Relaxed structures from a DFT study of interstitial H near the interface of amorphous Al2O3 on amorphous In3GaZn2O8

They can include metastable forms and reference structures, such as a clean host or a free molecule. Learned potentials proposed many of the starting structures, and made any amorphous part.

A periodic cell (Al52Ga10HIn30O158Zn20, charge -1), relaxed in HSE06:
271
Lattice="11 0 0 0 11 0 0 0 26.1985" pbc="T T T"
O 7.525 9.438 0.224
O 0.32 10.037 0.199
In 8.207 3.521 0.359
In 2.561 3.699 0.645
O 5.476 7.163 0.589
Zn 6.949 0.208 0.795
Zn 3.581 0.278 0.768
O 9.253 5.148 0.959
Ga 5.687 5.269 1.046
O 5.958 3.168 1.088
In 3.433 7.434 1.148
O 1.286 7.688 1.143
In 9.369 9.066 1.068
O 3.814 5.194 1.42
In 0.107 5.961 1.417
Zn 0.019 2.333 1.613
O 9.138 2.236 1.655
O 3.237 9.623 1.784
O 3.232 1.98 1.883
Zn 1.291 9.695 1.981
O 1.01 3.919 2.255
O 5.836 0.099 2.378
O 9.478 7.449 2.368
O 0.826 0.722 2.585
Zn 8.439 5.728 2.637
O 8.827 10.466 2.558
In 5.325 2.076 2.708
O 6.529 5.685 2.692
O 3.899 7.172 3.225
Ga 10.275 0.019 3.542
Ga 2.302 1.537 3.489
Zn 8.791 2.687 3.481
Zn 3.987 5.094 3.479
O 0.569 6.429 3.606
In 4.187 9.45 3.649
O 0.202 9.376 3.677
O 7.102 1.936 3.938
O 4.72 3.463 4.038
O 9.362 4.48 3.958
Ga 10.188 7.663 4.094
O 6.088 8.947 4.17
In 7.21 10.719 4.176
O 3.498 0.372 4.306
In 0.604 4.341 4.29
Zn 2.3 7.049 4.404
O 9.97 1.487 4.54
In 6.318 6.913 4.517
O 1.648 2.544 4.87
O 2.561 5.204 4.982
O 8.478 7.15 4.951
O 2.897 8.708 5.244
Zn 1.123 9.422 5.467
In 6.173 2.909 5.572
O 6.689 5.032 5.608
O 8.821 10.212 5.573
In 8.76 4.987 5.93
O 10.829 7.949 5.903
O 6.248 0.51 5.979
H 10.848 4.847 5.955
Zn 4.244 0.66 6.089
O 5.15 7.024 6.296
In 9.235 1.138 6.463
Zn 1.167 1.577 6.546
O 4.393 2.58 6.592
O 8.031 2.996 6.664
In 2.802 4.193 6.741
In 8.873 8.425 6.807
O 0.889 10.673 6.865
Zn 0.27 6.461 7.086
In 3.929 8.353 7.206
O 10.599 2.418 7.306
Zn 5.822 5.534 7.321
O 9.268 6.319 7.511
O 4.27 10.397 7.637
O 2.175 2.552 7.901
O 1.921 7.948 7.883
O 1.306 5.207 8.036
O 7.254 8.822 8.027
In 6.46 10.8 7.982
O 4.204 4.769 8.216
O 8.451 0.602 8.333
Ga 0.978 9.519 8.306
In 4.117 2.5 8.731
O 6.056 1.752 8.833
In 7.849 2.815 8.803
O 10.213 9.088 8.796
O 6.842 4.856 8.88
In 0.437 3.305 9.014
Zn 8.624 5.65 9.228
Zn 2.037 6.588 9.349
O 4.576 8.121 9.286
O 9.432 3.92 9.706
O 1.764 9.957 9.866
In 3.889 10.076 9.9
In 6.613 8.272 9.979
In 9.364 0.111 10.131
O 3.462 1.119 10.143
In 4.963 5.168 10.138
O 6.074 10.33 10.189
O 10.833 1.518 10.274
O 8.518 7.228 10.404
Ga 10.206 8.044 10.365
O 1.884 3.708 10.476
Zn 1.533 0.728 10.588
O 0.482 6.792 10.636
O 4.765 3.235 10.742
O 8.022 1.658 10.843
Zn 6.026 1.47 10.874
O 3.211 6.255 10.925
O 6.056 6.519 11.21
O 9.871 9.53 11.508
Ga 3.127 2.756 11.586
In 9.319 2.944 11.784
In 1.479 5.268 11.906
O 3.698 9.56 12.03
Zn 7.893 6.358 12.136
In 4.407 7.517 12.154
O 2.134 1.357 12.344
O 10.869 3.995 12.483
O 6.184 8.606 12.639
O 5.361 1.25 12.703
O 8.05 4.517 12.651
Zn 5.459 10.367 12.819
O 2.998 4.109 12.857
O 10.056 1.406 13.307
Ga 9.908 8.981 13.288
O 8.669 7.603 13.48
Ga 0.873 1.453 13.614
In 2.424 9.431 13.631
O 0.598 8.359 13.736
O 3.42 7.51 13.951
O 0.915 5.641 14.054
Ga 5.933 2.046 14.215
Al 10.964 4.199 14.205
O 5.733 3.89 14.275
Al 7.566 4.189 14.308
Zn 3.915 4.508 14.374
O 7.733 2.399 14.515
In 7.078 8.493 14.531
O 1.333 10.937 14.566
O 6.346 10.436 14.686
O 0.952 2.87 14.781
O 9.427 9.935 14.816
Al 0.743 7.078 14.954
In 9.184 1.071 15.208
O 9.485 4.455 15.166
O 7.307 5.678 15.381
O 3.058 9.357 15.7
Al 3.641 7.618 15.806
O 5.27 1.567 15.938
O 4.057 5.762 15.904
O 10.207 7.247 15.866
O 5.622 7.664 15.92
Al 8.968 5.98 16.009
O 1.932 6.878 16.209
Al 6.166 0.056 16.294
O 3.018 3.521 16.314
Al 9.755 8.957 16.285
Al 1.825 10.507 16.251
Al 5.776 5.842 16.39
Al 1.246 2.634 16.54
O 8.075 8.441 16.594
O 10.403 2.046 16.715
Al 2.384 5.188 16.691
O 7.849 0.387 16.787
O 2.074 1.12 16.872
O 0.283 9.71 16.924
Al 4.548 2.858 16.957
O 0.654 4.324 17.042
O 5.731 4.18 17.235
Al 9.781 3.601 17.335
O 5.498 9.838 17.384
Al 6.535 8.27 17.467
O 8.893 5.186 17.595
O 8.045 2.897 17.802
O 3.855 7.741 17.856
O 6.61 6.412 17.957
Al 7.26 4.456 18.115
O 2.588 10.245 18.209
Al 7.919 1.242 18.324
Al 4.083 9.393 18.324
O 2.535 5.312 18.447
O 4.205 2.025 18.451
Al 2.542 1.125 18.698
Al 0.825 9.623 18.658
O 1.43 2.577 18.768
Al 2.694 6.971 18.936
O 6.468 0.627 19.148
Al 1.08 4.382 19.053
O 10.205 3.508 19.152
O 1.312 8.008 19.155
O 6.802 8.554 19.227
O 10.14 9.107 19.265
O 9.319 0.9 19.355
O 0.027 5.774 19.441
O 0.778 0.215 19.536
Al 10.879 1.863 19.496
Al 7.186 6.825 19.682
O 7.468 4.757 19.867
Al 9.415 5.056 19.908
Al 10.642 7.455 19.899
Al 5.068 1.561 19.957
O 8.899 6.826 20.017
O 4.507 9.379 20.123
Al 9.46 10.371 20.245
Al 6.355 10.011 20.263
O 3.332 0.901 20.389
O 3.402 6.799 20.543
O 1.806 4.322 20.887
O 5.903 6.414 20.863
O 5.889 2.854 20.961
O 7.948 10.222 21.044
O 0.425 1.913 21.242
Al 6.11 4.657 21.31
Al 4.792 7.786 21.294
Al 0.93 0.201 21.442
O 5.548 0.387 21.36
O 2.054 9.835 21.532
Al 3.768 10.504 21.455
O 9.804 4.649 21.598
Al 2.906 5.508 21.626
O 0.116 7.449 21.615
O 10.387 10.419 21.72
O 6.131 8.813 21.945
Al 1.333 3.109 22.073
O 4.323 4.583 22.193
Al 6.482 1.693 22.292
Al 1.667 8.164 22.379
Al 0.064 5.765 22.496
O 3.581 8.268 22.585
Al 7.518 9.591 22.63
O 8.139 2.3 22.677
O 7.145 4.86 22.824
O 1.839 6.304 22.785
O 2.719 2.423 22.998
Al 8.797 4.123 22.962
O 0.583 4.046 23.319
O 3.949 10.925 23.26
O 0.985 0.425 23.409
O 8.935 8.901 23.439
Al 10.41 9.99 23.409
O 6.983 0.082 23.536
Al 4.106 3.402 23.497
O 5.545 2.385 23.667
O 9.746 5.892 23.723
O 0.711 8.812 23.849
Al 2.617 0.857 23.86
O 4.949 6.428 24.059
Al 8.529 1.519 24.242
Al 6.498 5.764 24.225
Al 4.076 7.886 24.22
Al 5.371 10.785 24.317
Al 9.183 7.382 24.393
O 9.799 0.31 24.541
O 9.315 3.348 24.581
O 7.488 7.127 24.818
O 5.321 9.088 24.795
Al 0.05 3.798 24.961
Al 0.506 0.561 25.339
O 3.971 3.365 25.278
O 2.761 8.021 25.363
O 2.322 0.562 25.529
O 7.42 1.773 25.613
Al 5.636 2.535 25.565
O 6.562 4.647 25.585
Al 0.967 8.391 25.62
O 5.142 0.732 25.801
O 0.424 2.276 25.843
O 10.206 7.773 25.76
Al 6.472 8.201 25.812
O 1.006 4.888 25.962

A periodic cell (Al52Ga10HIn30O158Zn20, net moment 1 μB), relaxed in HSE06:
271
Lattice="11 0 0 0 11 0 0 0 26.1985" pbc="T T T"
O 7.53 9.467 0.247
O 0.322 10.062 0.201
In 8.232 3.526 0.38
In 2.568 3.741 0.646
O 5.516 7.179 0.612
Zn 6.914 0.23 0.801
Zn 3.593 0.327 0.769
O 9.229 5.171 1.016
Ga 5.72 5.29 1.039
O 5.967 3.194 1.132
In 3.455 7.467 1.111
O 1.303 7.717 1.145
In 9.379 9.106 1.077
O 3.846 5.222 1.416
In 0.082 6.02 1.381
Zn 0.044 2.35 1.602
O 9.169 2.268 1.697
O 3.26 9.663 1.753
O 3.285 2.018 1.914
Zn 1.318 9.721 1.964
O 1.043 3.922 2.237
O 5.851 0.137 2.426
O 9.455 7.49 2.393
O 0.855 0.755 2.594
O 8.86 10.503 2.584
O 6.519 5.658 2.737
Zn 8.45 5.739 2.701
In 5.338 2.132 2.772
O 3.915 7.253 3.178
Zn 4.096 5.166 3.421
Ga 2.34 1.52 3.477
Zn 8.866 2.725 3.522
Ga 10.31 0.054 3.562
O 0.565 6.46 3.6
In 4.245 9.45 3.593
O 0.239 9.409 3.659
O 7.152 1.979 3.934
O 9.451 4.511 4.037
Ga 10.206 7.707 4.093
In 7.265 10.712 4.149
O 4.683 3.497 4.193
In 0.662 4.392 4.243
O 6.131 8.949 4.186
O 3.521 0.345 4.304
Zn 2.306 7.096 4.322
In 6.368 6.918 4.548
O 10.055 1.521 4.591
O 1.774 2.569 4.892
O 2.616 5.251 4.854
O 8.512 7.133 4.992
O 2.909 8.71 5.247
Zn 1.147 9.465 5.433
In 6.307 2.866 5.613
O 6.761 4.997 5.637
O 8.897 10.224 5.567
O 10.843 8.009 5.886
Zn 4.356 0.485 6.048
O 6.372 0.485 5.986
In 8.825 5.056 5.995
In 3.174 3.851 6.198
O 0.106 4.746 6.312
O 5.149 6.959 6.264
In 9.235 1.129 6.481
Zn 1.236 1.565 6.565
O 4.545 2.361 6.627
O 8.105 2.991 6.734
H 10.961 3.821 6.748
In 8.904 8.437 6.808
O 0.979 10.674 6.902
In 3.879 8.261 7.136
Zn 0.331 6.564 7.166
O 10.653 2.444 7.299
Zn 5.834 5.491 7.313
O 9.358 6.362 7.61
O 4.332 10.288 7.613
O 2.169 2.791 7.773
O 1.767 7.75 7.881
O 7.214 8.757 7.942
In 6.498 10.773 7.994
O 4.173 4.694 8.082
Ga 0.915 9.463 8.273
O 8.451 0.62 8.369
In 4.041 2.52 8.718
In 7.787 2.797 8.846
O 10.172 9.085 8.799
O 5.994 1.702 8.938
O 6.837 4.833 8.902
In 0.394 2.962 9.181
O 4.399 8.009 9.223
Zn 8.656 5.572 9.26
O 9.448 3.81 9.755
Zn 2.269 7.504 9.839
In 6.577 8.122 9.834
O 1.875 9.61 9.841
In 4.019 10.081 9.859
O 3.345 1.041 10.019
In 4.807 5.221 10.047
O 10.957 1.147 10.12
In 9.239 0.067 10.222
O 6.14 10.16 10.156
O 1.819 3.753 10.421
O 8.502 7.17 10.41
Ga 10.144 8.037 10.371
O 0.517 6.886 10.643
Zn 1.594 0.39 10.687
O 4.627 3.267 10.723
Zn 5.965 1.642 10.942
O 7.984 1.669 10.91
O 3.198 6.313 11.069
O 5.999 6.517 11.142
O 9.848 9.503 11.542
Ga 3.001 2.799 11.586
In 9.152 3.003 11.939
In 1.407 5.318 11.872
O 3.728 9.538 12.026
Zn 7.823 6.438 12.17
O 2.078 1.35 12.304
In 4.479 7.484 12.298
O 10.826 3.982 12.456
O 5.342 1.225 12.707
O 7.924 4.575 12.658
O 6.215 8.547 12.754
Zn 5.508 10.334 12.829
O 2.897 4.119 12.866
O 10.02 1.403 13.301
Ga 9.911 8.966 13.327
O 8.68 7.588 13.533
Ga 0.838 1.451 13.615
In 2.458 9.438 13.667
O 0.613 8.387 13.763
O 0.866 5.676 14.019
O 3.404 7.523 14.017
Ga 5.903 2.032 14.231
Al 10.947 4.219 14.182
O 5.672 3.875 14.29
Al 7.499 4.219 14.329
Zn 3.843 4.475 14.399
O 7.714 2.417 14.458
In 7.115 8.52 14.621
O 1.353 10.961 14.569
O 6.353 10.473 14.703
O 0.931 2.884 14.759
O 9.416 9.94 14.844
Al 0.732 7.09 14.967
O 9.443 4.486 15.085
In 9.146 1.083 15.22
O 7.271 5.694 15.4
O 3.055 9.379 15.736
O 4.04 5.771 15.927
O 10.193 7.26 15.882
Al 3.627 7.631 15.864
O 5.253 1.578 15.955
Al 8.962 5.974 15.983
O 5.612 7.681 15.967
O 1.91 6.878 16.226
Al 6.149 0.071 16.322
O 3.005 3.531 16.301
Al 9.757 8.968 16.324
Al 1.818 10.53 16.272
Al 5.753 5.861 16.424
Al 1.219 2.648 16.523
O 8.068 8.481 16.64
O 10.379 2.071 16.697
Al 2.369 5.196 16.714
O 7.831 0.417 16.803
O 2.048 1.146 16.89
O 0.282 9.729 16.943
Al 4.536 2.877 16.972
O 0.641 4.326 17.046
O 5.723 4.192 17.253
Al 9.771 3.598 17.389
O 5.489 9.852 17.411
Al 6.525 8.282 17.507
O 8.887 5.182 17.568
O 8.034 2.908 17.831
O 3.834 7.759 17.875
O 6.609 6.421 17.985
Al 7.256 4.476 18.13
O 2.578 10.271 18.227
Al 4.07 9.412 18.348
Al 7.908 1.254 18.352
O 4.19 2.045 18.465
O 2.528 5.318 18.465
Al 2.53 1.147 18.718
Al 0.822 9.639 18.679
O 1.417 2.591 18.805
Al 2.684 6.979 18.959
Al 1.081 4.39 19.087
O 6.456 0.639 19.166
O 10.193 3.516 19.185
O 1.307 8.022 19.172
O 6.795 8.564 19.26
O 10.135 9.118 19.276
O 9.316 0.912 19.37
Al 10.874 1.874 19.538
O 0.022 5.781 19.456
O 0.769 0.227 19.564
Al 7.189 6.835 19.708
O 7.476 4.774 19.883
Al 9.414 5.069 19.947
Al 10.641 7.465 19.915
Al 5.057 1.577 19.973
O 8.902 6.838 20.037
O 4.503 9.395 20.141
Al 6.351 10.028 20.288
Al 9.459 10.381 20.262
O 3.329 0.914 20.407
O 3.405 6.809 20.557
O 1.811 4.338 20.906
O 5.905 6.428 20.886
O 5.884 2.873 20.972
O 7.947 10.24 21.062
O 0.421 1.924 21.276
Al 6.108 4.673 21.328
Al 4.795 7.803 21.301
O 5.547 0.406 21.383
Al 0.928 0.212 21.467
Al 3.765 10.516 21.477
O 9.807 4.661 21.628
Al 2.912 5.525 21.648
O 0.119 7.458 21.629
O 2.053 9.848 21.552
O 10.384 10.428 21.738
O 6.13 8.833 21.965
Al 1.343 3.122 22.089
O 4.328 4.602 22.216
Al 6.479 1.718 22.3
Al 1.668 8.176 22.392
Al 0.073 5.778 22.52
O 3.587 8.287 22.589
Al 7.522 9.605 22.648
O 8.137 2.316 22.691
O 7.149 4.874 22.837
O 1.847 6.324 22.804
O 2.728 2.435 23.013
Al 8.793 4.124 22.979
O 0.599 4.064 23.331
O 3.952 10.937 23.283
O 0.989 0.434 23.429
Al 10.405 10.001 23.426
Al 4.111 3.417 23.515
O 8.933 8.911 23.463
O 7 0.103 23.561
O 5.551 2.4 23.686
O 9.767 5.905 23.755
Al 2.622 0.874 23.876
O 0.704 8.822 23.861
O 4.961 6.451 24.089
Al 6.506 5.776 24.238
Al 4.093 7.915 24.219
Al 8.508 1.511 24.251
Al 5.38 10.811 24.333
Al 9.196 7.393 24.413
O 9.797 0.324 24.552
O 9.314 3.369 24.599
O 7.504 7.13 24.841
O 5.338 9.111 24.81
Al 0.049 3.823 24.963
Al 0.505 0.587 25.337
O 3.978 3.389 25.297
O 2.771 8.05 25.355
O 2.323 0.601 25.547
O 7.427 1.794 25.641
Al 5.652 2.577 25.588
O 6.564 4.633 25.585
Al 0.975 8.415 25.624
O 5.158 0.76 25.819
O 0.423 2.301 25.842
O 10.215 7.777 25.792
Al 6.493 8.22 25.82
O 0.994 4.921 25.967
